Relaxed structures from a DFT study of NF3 adsorbed on β-Si3N4(0001) with 6.0 OH and 6.0 NH per nm²

They can include metastable forms and reference structures, such as a clean host or a free molecule. Learned potentials proposed many of the starting structures, and made any amorphous part.

A slab (F3H36N61O9Si45), relaxed in r2SCAN+rVV10 with the first 60 atoms held:
154
Lattice="13.1581 0 0 -6.5791 11.3953 0 0 0 25" pbc="T T F"
H 10.907 0.976 5
H 6.859 1.361 5
H 1.971 1.461 5
H 4.328 4.775 5
H 0.28 5.159 5
H 8.55 5.26 5
H -2.251 8.573 5
H 6.859 8.957 5
H 1.971 9.058 5
H 4.546 1.866 5.36
H -0.657 2.727 5.36
H 9.268 3.005 5.359
H -2.033 5.664 5.36
H 5.922 6.525 5.36
H 2.689 6.803 5.359
H 4.546 9.463 5.36
H -0.657 10.323 5.36
H -3.89 10.602 5.359
N 8.772 0 6.197
Si 10.487 0.212 6.197
Si 7.731 1.379 6.197
Si 1.52 2.207 6.197
N -0.203 2.392 6.197
N 4.609 2.426 6.197
N 8.752 2.779 6.197
N 2.193 3.798 6.197
Si 3.908 4.011 6.197
Si 1.152 5.177 6.197
Si 8.099 6.006 6.197
N -1.97 6.225 6.197
N 6.376 6.191 6.197
N 2.173 6.577 6.197
N -4.386 7.597 6.197
Si -2.672 7.809 6.197
Si 7.731 8.975 6.197
Si 1.52 9.804 6.197
N -0.203 9.989 6.197
N 4.609 10.023 6.197
N -4.406 10.375 6.197
N 4.386 0 7.649
N 10.985 1.02 7.649
N 1.97 1.372 7.649
N 6.782 1.406 7.649
Si 5.059 1.591 7.649
Si -1.152 2.42 7.649
Si 9.251 3.586 7.649
N -2.193 3.799 7.649
N 4.406 4.818 7.649
N 0.203 5.205 7.649
N 8.549 5.171 7.649
Si -1.52 5.389 7.649
Si 5.427 6.218 7.649
Si 2.672 7.384 7.649
N 4.386 7.597 7.649
N -2.173 8.617 7.649
N 1.97 8.969 7.649
N 6.782 9.003 7.649
Si 5.059 9.188 7.649
Si -1.152 10.017 7.649
Si -3.908 11.183 7.649
N 8.772 0 9.119
Si 10.492 0.198 9.098
Si 7.74 1.39 9.098
Si 1.505 2.21 9.098
N -0.221 2.397 9.099
N 4.613 2.408 9.1
N 8.765 2.791 9.099
N 2.193 3.799 9.119
Si 3.913 3.997 9.098
Si 1.161 5.189 9.098
Si 8.083 6.008 9.098
N -1.966 6.207 9.099
N 6.358 6.196 9.1
N 2.187 6.59 9.1
N -4.386 7.597 9.119
Si -2.666 7.795 9.098
Si 7.74 8.988 9.098
Si 1.504 9.806 9.098
N -0.221 9.994 9.1
N 4.613 10.005 9.1
N -4.393 10.388 9.1
N 10.995 0.995 10.548
N 1.943 1.376 10.549
N 6.799 1.428 10.549
N 4.416 4.793 10.55
N 0.22 5.227 10.548
N 8.522 5.175 10.548
N -2.163 8.591 10.549
N 1.943 8.973 10.55
N 6.799 9.025 10.55
Si 5.079 1.587 10.564
Si -1.165 2.405 10.562
Si 9.244 3.605 10.562
Si -1.5 5.385 10.562
Si 5.414 6.203 10.564
Si 2.665 7.403 10.564
Si 5.079 9.184 10.564
Si -1.165 10.002 10.564
Si -3.914 11.202 10.564
N 4.386 0 10.661
N -2.193 3.799 10.66
N 4.386 7.597 10.664
Si 10.47 0.223 12.016
Si 7.733 1.36 12.014
Si 1.535 2.218 12.014
N -0.168 2.42 11.967
N 4.569 2.445 11.969
N 8.759 2.734 11.967
Si 3.89 4.02 12.017
Si 1.151 5.157 12.016
Si 8.116 6.015 12.016
N -2.011 6.242 11.968
N 6.413 6.216 11.97
N 2.177 6.532 11.97
Si -2.689 7.817 12.014
Si 7.732 8.956 12.017
Si 1.536 9.815 12.017
N -0.167 10.015 11.969
N 4.568 10.043 11.97
N -4.402 10.331 11.969
N 8.772 0.001 12.141
N 2.192 3.798 12.141
N -4.386 7.597 12.141
H 4.115 1.821 12.637
H 9.527 2.645 12.633
H -0.475 3.13 12.633
H -2.473 5.621 12.633
H 2.945 6.443 12.635
H 6.106 6.925 12.635
H 4.107 9.422 12.635
H -3.635 10.25 12.637
H -0.48 10.72 12.636
H 1.849 0.443 13.259
O 10.922 1.093 13.32
O 6.756 1.327 13.321
O 2.051 1.39 13.322
H 11.84 1.399 13.256
H 6.036 1.975 13.257
H 8.449 4.24 13.257
O 4.342 4.888 13.322
O 0.172 5.114 13.32
H 5.261 5.193 13.26
O 8.644 5.189 13.32
H -0.552 5.757 13.256
H 1.867 8.041 13.259
O -2.23 8.679 13.321
O 6.753 8.913 13.322
H -1.309 8.978 13.259
O 2.062 8.989 13.322
H 6.03 9.556 13.26
N 4.388 0 14.669
F 4.488 1.233 15.277
F -1.173 10.693 15.278
F -3.308 10.865 15.279

A slab (F3H36N61O9Si45), relaxed in r2SCAN+rVV10 with the first 60 atoms held:
154
Lattice="13.1581 0 0 -6.5791 11.3953 0 0 0 25" pbc="T T F"
H 10.907 0.976 5
H 6.859 1.361 5
H 1.971 1.461 5
H 4.328 4.775 5
H 0.28 5.159 5
H 8.55 5.26 5
H -2.251 8.573 5
H 6.859 8.957 5
H 1.971 9.058 5
H 4.546 1.866 5.36
H -0.657 2.727 5.36
H 9.268 3.005 5.359
H -2.033 5.664 5.36
H 5.922 6.525 5.36
H 2.689 6.803 5.359
H 4.546 9.463 5.36
H -0.657 10.323 5.36
H -3.89 10.602 5.359
N 8.772 0 6.197
Si 10.487 0.212 6.197
Si 7.731 1.379 6.197
Si 1.52 2.207 6.197
N -0.203 2.392 6.197
N 4.609 2.426 6.197
N 8.752 2.779 6.197
N 2.193 3.798 6.197
Si 3.908 4.011 6.197
Si 1.152 5.177 6.197
Si 8.099 6.006 6.197
N -1.97 6.225 6.197
N 6.376 6.191 6.197
N 2.173 6.577 6.197
N -4.386 7.597 6.197
Si -2.672 7.809 6.197
Si 7.731 8.975 6.197
Si 1.52 9.804 6.197
N -0.203 9.989 6.197
N 4.609 10.023 6.197
N -4.406 10.375 6.197
N 4.386 0 7.649
N 10.985 1.02 7.649
N 1.97 1.372 7.649
N 6.782 1.406 7.649
Si 5.059 1.591 7.649
Si -1.152 2.42 7.649
Si 9.251 3.586 7.649
N -2.193 3.799 7.649
N 4.406 4.818 7.649
N 0.203 5.205 7.649
N 8.549 5.171 7.649
Si -1.52 5.389 7.649
Si 5.427 6.218 7.649
Si 2.672 7.384 7.649
N 4.386 7.597 7.649
N -2.173 8.617 7.649
N 1.97 8.969 7.649
N 6.782 9.003 7.649
Si 5.059 9.188 7.649
Si -1.152 10.017 7.649
Si -3.908 11.183 7.649
N 8.772 0 9.119
Si 10.492 0.198 9.098
Si 7.74 1.39 9.098
Si 1.504 2.209 9.099
N -0.221 2.398 9.099
N 4.614 2.408 9.1
N 8.765 2.791 9.099
N 2.193 3.798 9.12
Si 3.913 3.997 9.099
Si 1.161 5.189 9.098
Si 8.083 6.008 9.098
N -1.965 6.208 9.1
N 6.357 6.195 9.101
N 2.187 6.59 9.101
N -4.386 7.597 9.119
Si -2.666 7.796 9.098
Si 7.74 8.988 9.099
Si 1.504 9.806 9.099
N -0.221 9.994 9.101
N 4.614 10.005 9.101
N -4.393 10.389 9.101
N 10.996 0.995 10.549
N 8.52 5.175 10.549
N 1.94 1.376 10.552
N 6.8 1.427 10.55
Si 5.079 1.587 10.564
Si -1.167 2.407 10.561
Si 9.244 3.606 10.562
N 4.415 4.792 10.552
N 0.221 5.228 10.55
Si -1.5 5.386 10.563
Si 5.414 6.202 10.565
Si 2.665 7.403 10.565
N -2.163 8.591 10.551
N 1.942 8.973 10.551
N 6.8 9.025 10.551
Si 5.079 9.184 10.565
Si -1.165 10.002 10.566
Si -3.914 11.202 10.566
N 4.386 0 10.663
N -2.194 3.8 10.659
N 4.386 7.597 10.664
Si 10.471 0.223 12.016
Si 7.734 1.361 12.017
Si 1.53 2.219 12.018
N -0.172 2.426 11.966
N 4.568 2.443 11.967
N 8.759 2.735 11.968
Si 3.89 4.017 12.019
Si 1.152 5.158 12.018
Si 8.115 6.015 12.017
N -2.012 6.241 11.969
N 6.411 6.216 11.971
N 2.178 6.532 11.971
Si -2.688 7.817 12.018
Si 7.732 8.956 12.018
Si 1.536 9.816 12.018
N -0.168 10.017 11.972
N 4.57 10.042 11.97
N -4.401 10.331 11.972
N 8.774 0 12.141
N 2.192 3.798 12.147
N -4.386 7.596 12.143
H 4.129 1.821 12.644
H 9.527 2.646 12.633
H -0.479 3.135 12.631
H -2.473 5.62 12.634
H 2.946 6.443 12.636
H 6.105 6.927 12.636
H 4.106 9.422 12.635
H -3.635 10.248 12.642
H -0.478 10.724 12.64
H 1.852 0.435 13.243
O 10.925 1.091 13.321
O 6.77 1.32 13.331
O 2.028 1.386 13.328
H 11.843 1.4 13.254
H 6.04 1.956 13.289
H 8.447 4.238 13.253
O 4.348 4.882 13.325
O 0.172 5.12 13.322
H 5.265 5.191 13.254
O 8.64 5.187 13.321
H -0.554 5.761 13.254
H 1.868 8.04 13.258
O -2.234 8.677 13.326
O 6.753 8.915 13.323
H -1.319 8.992 13.265
O 2.062 8.989 13.323
H 6.028 9.556 13.258
F -2.237 11.384 14.49
F 4.427 2.054 15.108
N 4.116 0.802 15.607
F 5.218 0.523 16.371

A slab (F3H36N61O9Si45), relaxed in r2SCAN+rVV10 with the first 60 atoms held:
154
Lattice="13.1581 0 0 -6.5791 11.3953 0 0 0 25" pbc="T T F"
H 10.907 0.976 5
H 6.859 1.361 5
H 1.971 1.461 5
H 4.328 4.775 5
H 0.28 5.159 5
H 8.55 5.26 5
H -2.251 8.573 5
H 6.859 8.957 5
H 1.971 9.058 5
H 4.546 1.866 5.36
H -0.657 2.727 5.36
H 9.268 3.005 5.359
H -2.033 5.664 5.36
H 5.922 6.525 5.36
H 2.689 6.803 5.359
H 4.546 9.463 5.36
H -0.657 10.323 5.36
H -3.89 10.602 5.359
N 8.772 0 6.197
Si 10.487 0.212 6.197
Si 7.731 1.379 6.197
Si 1.52 2.207 6.197
N -0.203 2.392 6.197
N 4.609 2.426 6.197
N 8.752 2.779 6.197
N 2.193 3.798 6.197
Si 3.908 4.011 6.197
Si 1.152 5.177 6.197
Si 8.099 6.006 6.197
N -1.97 6.225 6.197
N 6.376 6.191 6.197
N 2.173 6.577 6.197
N -4.386 7.597 6.197
Si -2.672 7.809 6.197
Si 7.731 8.975 6.197
Si 1.52 9.804 6.197
N -0.203 9.989 6.197
N 4.609 10.023 6.197
N -4.406 10.375 6.197
N 4.386 0 7.649
N 10.985 1.02 7.649
N 1.97 1.372 7.649
N 6.782 1.406 7.649
Si 5.059 1.591 7.649
Si -1.152 2.42 7.649
Si 9.251 3.586 7.649
N -2.193 3.799 7.649
N 4.406 4.818 7.649
N 0.203 5.205 7.649
N 8.549 5.171 7.649
Si -1.52 5.389 7.649
Si 5.427 6.218 7.649
Si 2.672 7.384 7.649
N 4.386 7.597 7.649
N -2.173 8.617 7.649
N 1.97 8.969 7.649
N 6.782 9.003 7.649
Si 5.059 9.188 7.649
Si -1.152 10.017 7.649
Si -3.908 11.183 7.649
N 8.772 0 9.12
Si 10.492 0.198 9.098
Si 7.74 1.39 9.098
Si 1.505 2.209 9.098
N -0.221 2.397 9.1
N 4.613 2.409 9.1
N 8.766 2.791 9.099
N 2.193 3.798 9.119
Si 3.913 3.997 9.098
Si 1.161 5.189 9.098
Si 8.083 6.008 9.098
N -1.966 6.207 9.099
N 6.357 6.196 9.1
N 2.187 6.59 9.101
N -4.386 7.597 9.119
Si -2.666 7.795 9.098
Si 7.74 8.988 9.098
Si 1.504 9.806 9.099
N -0.222 9.994 9.101
N 4.614 10.005 9.1
N -4.393 10.388 9.101
N 10.995 0.994 10.549
N 1.942 1.376 10.55
N 6.799 1.429 10.549
N 4.415 4.793 10.55
N 0.22 5.227 10.549
N 8.521 5.174 10.548
Si 5.079 1.587 10.563
Si -1.165 2.404 10.563
Si 9.245 3.605 10.562
Si -1.5 5.385 10.562
Si 5.414 6.204 10.564
Si 2.664 7.404 10.565
N -2.163 8.59 10.55
N 1.941 8.974 10.551
N 6.8 9.025 10.55
Si 5.079 9.185 10.565
Si -1.165 10.001 10.566
Si -3.914 11.201 10.565
N 4.386 0 10.662
N -2.193 3.798 10.66
N 4.386 7.597 10.664
Si 10.469 0.223 12.017
Si 7.732 1.361 12.015
Si 1.535 2.219 12.015
N -0.168 2.42 11.968
N 4.568 2.445 11.968
N 8.761 2.734 11.967
Si 3.89 4.02 12.017
Si 1.151 5.158 12.016
Si 8.115 6.014 12.016
N -2.013 6.239 11.967
N 6.411 6.216 11.97
N 2.177 6.533 11.97
Si -2.689 7.815 12.016
Si 7.732 8.956 12.017
Si 1.534 9.816 12.018
N -0.169 10.016 11.972
N 4.568 10.042 11.97
N -4.401 10.331 11.972
N 8.771 0.001 12.144
N 2.192 3.799 12.142
N 8.771 7.595 12.14
H 4.113 1.824 12.636
H 9.529 2.644 12.632
H -0.475 3.13 12.633
H -2.474 5.619 12.632
H 2.945 6.443 12.636
H 6.106 6.927 12.634
H 4.106 9.422 12.635
H -3.635 10.249 12.641
H -0.485 10.715 12.644
H 6.027 1.977 13.237
H 1.872 0.442 13.256
O 10.923 1.092 13.321
O 6.754 1.337 13.32
O 2.056 1.393 13.322
H 11.842 1.398 13.255
H 8.447 4.238 13.254
O 4.344 4.887 13.322
O 0.172 5.116 13.32
H 5.262 5.194 13.256
O 8.641 5.186 13.32
H -0.554 5.757 13.255
H 1.866 8.04 13.258
O -2.236 8.67 13.327
O 6.752 8.912 13.321
H -1.32 8.983 13.273
O 2.061 8.988 13.322
H 6.029 9.556 13.258
F -2.244 11.208 14.525
N 4.464 1.036 15.207
F 3.374 1.004 16.033
F 5.488 0.756 16.073
